Relaxed structures: P63mc CdSe(0001)A on R-3m Sb2Te3(0001)

4 cells of CdSe(0001)A on 4 of Sb2Te3(0001), with [1-210] along [1-210]; the film is strained by −1.1% and −1.1% in the plane and +1.0% along its normal. The learned potential PET-MAD placed the film on the substrate, for up to three pairs of terminations. DFT then relaxed up to 6 Å on each side of the interface, with the rest of the substrate held and the rest of the film rigid, and the same atoms of each slab alone.

The interface (28 Cd, 24 Sb, 28 Se and 36 Te atoms), relaxed in r2SCAN+rVV10:
116
Lattice="8.5641 0 0 -4.2821 7.4168 0 0 0 67.2" pbc="T T F"
Te 0.005 0 6.667
Te 4.287 0 6.667
Te -2.136 3.709 6.667
Te 2.146 3.709 6.667
Sb 2.145 1.239 8.358
Sb 6.427 1.239 8.358
Sb 0.004 4.948 8.358
Sb 4.286 4.948 8.358
Te 0.002 2.474 10.33
Te 4.284 2.474 10.33
Te -2.139 6.183 10.33
Te 2.143 6.183 10.33
Sb 0 0 12.297
Sb 4.282 0 12.297
Sb -2.141 3.708 12.297
Sb 2.141 3.708 12.297
Te 2.141 1.236 13.998
Te 6.423 1.236 13.998
Te 0 4.944 13.998
Te 4.282 4.944 13.998
Te 0 2.472 17.027
Te 4.282 2.472 17.027
Te -2.141 6.181 17.027
Te 2.141 6.181 17.027
Sb 0 0 18.729
Sb 4.282 0 18.729
Sb -2.141 3.708 18.729
Sb 2.141 3.708 18.729
Te 2.141 1.236 20.702
Te 6.423 1.236 20.702
Te 0 4.944 20.702
Te 4.282 4.944 20.702
Sb 0 2.472 22.676
Sb 4.282 2.472 22.676
Sb -2.141 6.181 22.676
Sb 2.141 6.181 22.676
Te 0 0 24.377
Te 4.282 0 24.377
Te -2.141 3.708 24.377
Te 2.141 3.708 24.377
Te 2.141 1.236 27.406
Te 6.423 1.236 27.406
Te 0 4.944 27.406
Te 4.282 4.944 27.406
Sb 0 2.472 29.107
Sb 4.282 2.472 29.107
Sb -2.141 6.181 29.107
Sb 2.141 6.181 29.107
Te 4.279 0.001 31.091
Te 8.557 0.002 31.088
Te 2.135 3.712 31.088
Te 6.418 3.71 31.076
Sb 2.146 1.231 33.049
Sb 6.428 1.191 33.076
Sb 0.039 4.959 33.076
Sb 4.254 4.958 33.077
Te -0.009 2.475 34.74
Te 4.269 2.474 34.742
Te -2.151 6.187 34.741
Te 2.132 6.184 34.829
Cd 0.14 2.39 37.94
Cd 4.105 2.383 37.94
Cd -2.15 6.379 37.939
Se 6.406 3.719 38.131
Se 2.123 4.004 38.075
Se 0.252 7.273 38.072
Se 4.018 7.282 38.072
Cd 2.137 3.75 40.714
Cd 0.039 7.389 40.711
Cd 4.239 7.389 40.711
Cd 6.42 3.705 40.807
Se 0.017 2.456 41.651
Se 4.254 2.457 41.651
Se -2.145 6.205 41.651
Se 2.137 6.177 41.71
Cd -0.009 2.469 44.31
Cd 4.274 2.469 44.31
Cd -2.15 6.178 44.31
Cd 2.133 6.178 44.31
Se 2.132 3.705 45.223
Se 6.415 3.705 45.223
Se -0.009 7.414 45.223
Se 4.274 7.414 45.223
Cd 2.132 3.705 47.871
Cd 6.414 3.705 47.871
Cd -0.009 7.414 47.871
Cd 4.273 7.414 47.871
Se -0.009 2.469 48.783
Se 4.273 2.469 48.783
Se -2.15 6.178 48.783
Se 2.132 6.178 48.783
Cd -0.009 2.469 51.431
Cd 4.274 2.469 51.431
Cd -2.15 6.178 51.431
Cd 2.133 6.178 51.431
Se 2.132 3.705 52.344
Se 6.415 3.705 52.344
Se -0.009 7.414 52.344
Se 4.274 7.414 52.344
Cd 2.132 3.705 54.992
Cd 6.414 3.705 54.992
Cd -0.009 7.414 54.992
Cd 4.273 7.414 54.992
Se 4.274 2.461 55.838
Se -2.144 6.182 55.844
Se 2.125 6.182 55.842
Se -0.009 2.467 56.032
Cd 4.293 2.27 58.455
Cd -1.971 6.288 58.465
Cd 1.959 6.276 58.463
Cd -0.005 2.454 58.746
Se 2.218 3.747 59.457
Se 6.344 3.761 59.465
Se 4.274 7.308 59.481
Se 4.28 0.003 59.689
Cd 4.275 4.923 60.528

The strained slab of P63mc CdSe(0001)A alone (28 Cd and 28 Se atoms), relaxed in r2SCAN+rVV10:
56
Lattice="8.5641 0 0 -4.2821 7.4168 0 0 0 35.84" pbc="T T F"
Cd 0.147 2.382 6.695
Cd 4.105 2.37 6.691
Se 6.407 3.712 6.731
Se 2.127 3.987 6.696
Cd -2.149 6.378 6.69
Se 0.249 7.265 6.691
Se 4.026 7.282 6.693
Cd 2.14 3.752 9.332
Cd 0.047 7.38 9.327
Cd 4.233 7.383 9.33
Cd 6.419 3.703 9.412
Se 0.015 2.454 10.277
Se 4.258 2.451 10.276
Se -2.145 6.2 10.276
Se 2.138 6.173 10.341
Cd -0.004 2.461 12.934
Cd 4.278 2.461 12.934
Cd -2.145 6.169 12.934
Cd 2.137 6.169 12.934
Se 2.137 3.697 13.847
Se 6.419 3.697 13.847
Se -0.004 7.405 13.847
Se 4.278 7.405 13.847
Cd 2.137 3.697 16.495
Cd 6.419 3.697 16.495
Cd -0.004 7.405 16.495
Cd 4.278 7.405 16.495
Se -0.004 2.461 17.407
Se 4.278 2.461 17.407
Se -2.145 6.169 17.407
Se 2.137 6.169 17.407
Cd -0.004 2.461 20.055
Cd 4.278 2.461 20.055
Cd -2.145 6.169 20.055
Cd 2.137 6.169 20.055
Se 2.137 3.697 20.968
Se 6.419 3.697 20.968
Se -0.004 7.405 20.968
Se 4.278 7.405 20.968
Cd 2.137 3.697 23.616
Cd 6.419 3.697 23.616
Cd -0.004 7.405 23.616
Cd 4.278 7.405 23.616
Se 4.278 2.453 24.462
Se -2.139 6.173 24.468
Se 2.13 6.174 24.466
Se -0.004 2.459 24.656
Cd 4.297 2.261 27.079
Cd -1.966 6.28 27.088
Cd 1.963 6.268 27.087
Cd -0.001 2.446 27.37
Se 2.222 3.738 28.081
Se 6.349 3.753 28.089
Se 4.279 7.3 28.105
Se 0.003 7.411 28.313
Cd 4.279 4.915 29.152

The interface (28 Cd, 24 Sb, 28 Se and 36 Te atoms), relaxed in r2SCAN+rVV10:
116
Lattice="8.5641 0 0 -4.2821 7.4168 0 0 0 67.2" pbc="T T F"
Te 0.005 0 6.715
Te 4.287 0 6.715
Te -2.136 3.709 6.715
Te 2.146 3.709 6.715
Sb 2.145 1.239 8.406
Sb 6.427 1.239 8.406
Sb 0.004 4.948 8.406
Sb 4.286 4.948 8.406
Te 0.002 2.474 10.379
Te 4.284 2.474 10.379
Te -2.139 6.183 10.379
Te 2.143 6.183 10.379
Sb 0 0 12.346
Sb 4.282 0 12.346
Sb -2.141 3.708 12.346
Sb 2.141 3.708 12.346
Te 2.141 1.236 14.047
Te 6.423 1.236 14.047
Te 0 4.944 14.047
Te 4.282 4.944 14.047
Te 0 2.472 17.076
Te 4.282 2.472 17.076
Te -2.141 6.181 17.076
Te 2.141 6.181 17.076
Sb 0 0 18.777
Sb 4.282 0 18.777
Sb -2.141 3.708 18.777
Sb 2.141 3.708 18.777
Te 2.141 1.236 20.751
Te 6.423 1.236 20.751
Te 0 4.944 20.751
Te 4.282 4.944 20.751
Sb 0 2.472 22.725
Sb 4.282 2.472 22.725
Sb -2.141 6.181 22.725
Sb 2.141 6.181 22.725
Te 0 0 24.426
Te 4.282 0 24.426
Te -2.141 3.708 24.426
Te 2.141 3.708 24.426
Te 2.141 1.236 27.455
Te 6.423 1.236 27.455
Te 0 4.944 27.455
Te 4.282 4.944 27.455
Sb 0 2.472 29.156
Sb 4.282 2.472 29.156
Sb -2.141 6.181 29.156
Sb 2.141 6.181 29.156
Te -0.008 0.048 31.094
Te -2.111 3.692 31.089
Te 2.096 3.692 31.095
Te 4.271 0.007 31.285
Sb 6.442 1.239 33.128
Sb 0.008 4.926 33.132
Sb 4.277 4.949 33.067
Sb 2.145 1.235 33.165
Te 4.282 2.583 34.774
Te -2.236 6.126 34.776
Te 2.208 6.143 34.767
Te -0.013 2.48 35.019
Se 4.28 0.009 36.655
Cd 0.005 2.48 38.01
Cd 4.283 2.286 38.195
Cd -1.974 6.286 38.192
Cd 1.974 6.285 38.192
Se 4.281 4.953 38.748
Se 2.022 1.313 39.178
Se 6.544 1.314 39.171
Se -0.001 4.815 39.171
Cd 4.28 4.955 41.51
Cd 2.131 1.252 41.79
Cd 6.432 1.252 41.784
Cd -0.001 4.943 41.784
Se 0.001 2.481 42.623
Se 4.283 2.481 42.623
Se -2.14 6.19 42.623
Se 2.142 6.19 42.623
Cd 0.001 2.481 45.271
Cd 4.283 2.481 45.271
Cd -2.14 6.189 45.271
Cd 2.142 6.189 45.271
Se 2.142 1.245 46.184
Se 6.424 1.245 46.184
Se 0.001 4.953 46.184
Se 4.283 4.953 46.184
Cd 2.142 1.245 48.831
Cd 6.424 1.245 48.831
Cd 0.001 4.953 48.831
Cd 4.283 4.953 48.831
Se 0.001 2.481 49.744
Se 4.283 2.481 49.744
Se -2.14 6.19 49.744
Se 2.142 6.19 49.744
Cd 0.001 2.481 52.392
Cd 4.283 2.481 52.392
Cd -2.14 6.189 52.392
Cd 2.142 6.189 52.392
Se 2.142 1.245 53.305
Se 6.424 1.245 53.305
Se 0.001 4.953 53.305
Se 4.283 4.953 53.305
Cd 2.141 1.252 55.949
Cd 0.002 4.96 55.95
Cd 4.283 4.958 55.949
Cd 6.422 1.25 55.954
Se -2.14 6.195 56.805
Se -0.003 2.486 56.879
Se 4.283 2.485 56.881
Se 2.142 6.196 56.883
Cd 0.424 2.728 59.472
Cd 3.864 2.727 59.477
Cd 2.142 5.711 59.478
Cd -2.136 6.195 59.457
Se 2.141 1.18 60.582
Se -0.058 4.99 60.58
Se 4.346 4.993 60.578

The strained slab of P63mc CdSe(0001)A alone (28 Cd and 28 Se atoms), relaxed in r2SCAN+rVV10:
56
Lattice="8.5641 0 0 -4.2821 7.4168 0 0 0 38.4" pbc="T T F"
Se 4.295 0.013 7.07
Cd 4.3 2.237 8.662
Cd -1.917 6.319 8.66
Cd 1.942 6.317 8.657
Se 4.294 4.955 9.301
Cd 0.016 2.496 9.762
Se 2.186 1.233 9.939
Se 6.409 1.232 9.94
Se 0.011 5.005 9.947
Cd 4.291 4.95 12.149
Cd 2.172 1.23 12.555
Cd 6.413 1.23 12.555
Cd 0.01 4.972 12.562
Se 0.009 2.478 13.371
Se 4.291 2.478 13.371
Se -2.132 6.186 13.371
Se 2.15 6.186 13.371
Cd 0.009 2.478 16.019
Cd 4.291 2.478 16.019
Cd -2.132 6.186 16.019
Cd 2.15 6.186 16.019
Se 2.15 1.242 16.932
Se 6.432 1.242 16.932
Se 0.009 4.95 16.932
Se 4.291 4.95 16.932
Cd 2.15 1.242 19.58
Cd 6.432 1.242 19.58
Cd 0.009 4.95 19.58
Cd 4.291 4.95 19.58
Se 0.009 2.478 20.492
Se 4.291 2.478 20.492
Se -2.132 6.186 20.492
Se 2.15 6.186 20.492
Cd 0.009 2.478 23.14
Cd 4.291 2.478 23.14
Cd -2.132 6.186 23.14
Cd 2.15 6.186 23.14
Se 2.15 1.242 24.053
Se 6.432 1.242 24.053
Se 0.009 4.95 24.053
Se 4.291 4.95 24.053
Cd 2.149 1.249 26.697
Cd 6.43 1.246 26.702
Cd 0.01 4.957 26.698
Cd 4.291 4.955 26.698
Se 0.005 2.483 27.627
Se 4.291 2.482 27.629
Se -2.132 6.192 27.553
Se 2.15 6.193 27.631
Cd 0.432 2.724 30.22
Cd 3.872 2.724 30.225
Cd 2.15 5.707 30.227
Cd -2.128 6.192 30.205
Se 2.149 1.177 31.33
Se -0.05 4.987 31.328
Se 4.354 4.99 31.326
